Relaxed surfaces of Cs2ZnSiS4 (C2)

Miller indices refer to the conventional cell with roughly a = 7.4 Å, b = 12.2 Å, c = 6.0 Å, beta = 113.0°. A slab's termination, or an adsorbate's site, needn't be the most stable one. Unless it was free, the lattice is the bulk crystal's, which may come from another functional.

A (010) slab (6 Cs, 12 S, 3 Si and 3 Zn atoms), relaxed in r2SCAN with the first 8 atoms held:
24
Lattice="5.8363 0 0 2.8645 6.8589 0 0 0 32.2663" pbc="T T F"
Cs 4.35 3.429 14.342
S 1.59 1.191 14.913
S 7.111 5.668 14.913
Si 2.918 0 16.093
Zn 0 0 16.159
S 4.198 1.208 17.309
S 4.503 5.65 17.309
Cs 1.432 3.429 17.924
Cs 2.918 0 8.29
S 5.664 2.225 8.759
S 3.037 4.634 8.759
Si 4.35 3.429 9.936
Zn 1.432 3.429 9.961
S 3.059 2.229 11.152
S 5.642 4.63 11.152
Cs 0 0 11.777
Cs 2.918 0 20.483
S 5.672 2.238 21.079
S 3.029 4.62 21.079
Zn 1.432 3.429 22.319
Si 4.35 3.429 22.274
S 3.061 2.212 23.469
S 5.639 4.647 23.469
Cs 0 0 23.936

A (130) slab (6 Cs, 12 S, 3 Si and 3 Zn atoms), relaxed in r2SCAN with the first 10 atoms held:
24
Lattice="5.8363 0 0 -1.5395 11.9874 0 0 0 26.708" pbc="T T F"
S 0.099 11.56 11.478
S 3.022 6.503 11.71
S -0.158 4.459 12.932
Cs 2.865 9.97 13.146
Si 4.35 6.087 13.334
Zn 1.432 6.12 13.39
Cs 2.918 2.245 13.591
S -0.206 7.748 13.758
S 3.071 5.674 14.998
S 0.158 0.617 15.23
S 1.665 0.294 8.181
S 2.719 10.243 9.514
Cs 1.321 3.435 9.765
Zn -1.514 11.923 9.758
Si 1.41 11.912 9.817
Cs -0.163 8.368 10.079
S 4.245 1.575 10.272
S 1.29 10.602 16.413
Cs -0.062 3.815 16.611
Si 1.506 0.249 16.862
Zn 4.419 0.255 16.986
Cs 4.251 8.725 16.961
S 2.801 1.928 17.185
S -1.289 11.854 18.521
